Relaxed crystal structures

Li2NiH4 (I4/mmm), relaxed in r2SCAN:
{"group": "I4/mmm", "cell": {"a": 3.257, "c": 9.766}, "sites": [["Ni", "2a", 0, 0, 0], ["H", "4c", 0, 0.5, 0], ["H", "4e", 0, 0, 0.1605], ["Li", "4e", 0, 0, 0.3621]]}

LiNiH2 (P4/mmm), relaxed in r2SCAN:
{"group": "P4/mmm", "cell": {"a": 3.21, "c": 2.757}, "sites": [["Ni", "1a", 0, 0, 0], ["H", "2f", 0, 0.5, 0], ["Li", "1d", 0.5, 0.5, 0.5]]}

LiNiAlSi (F-43m), relaxed in r2SCAN:
{"group": "F-43m", "cell": {"a": 5.72}, "sites": [["Ni", "4a", 0, 0, 0], ["Li", "4b", 0.5, 0.5, 0.5], ["Al", "4c", 0.25, 0.25, 0.25], ["Si", "4d", 0.75, 0.75, 0.75]]}

LiNiBeSi (F-43m), relaxed in r2SCAN:
{"group": "F-43m", "cell": {"a": 5.444}, "sites": [["Ni", "4a", 0, 0, 0], ["Li", "4b", 0.5, 0.5, 0.5], ["Be", "4c", 0.25, 0.25, 0.25], ["Si", "4d", 0.75, 0.75, 0.75]]}

LiMgNiSi (F-43m), relaxed in r2SCAN:
{"group": "F-43m", "cell": {"a": 5.868}, "sites": [["Si", "4a", 0, 0, 0], ["Mg", "4b", 0.5, 0.5, 0.5], ["Ni", "4c", 0.25, 0.25, 0.25], ["Li", "4d", 0.75, 0.75, 0.75]]}

LiNiAlSi (F-43m), relaxed in PBEsol:
{"group": "F-43m", "cell": {"a": 5.718}, "sites": [["Ni", "4a", 0, 0, 0], ["Li", "4b", 0.5, 0.5, 0.5], ["Al", "4c", 0.25, 0.25, 0.25], ["Si", "4d", 0.75, 0.75, 0.75]]}
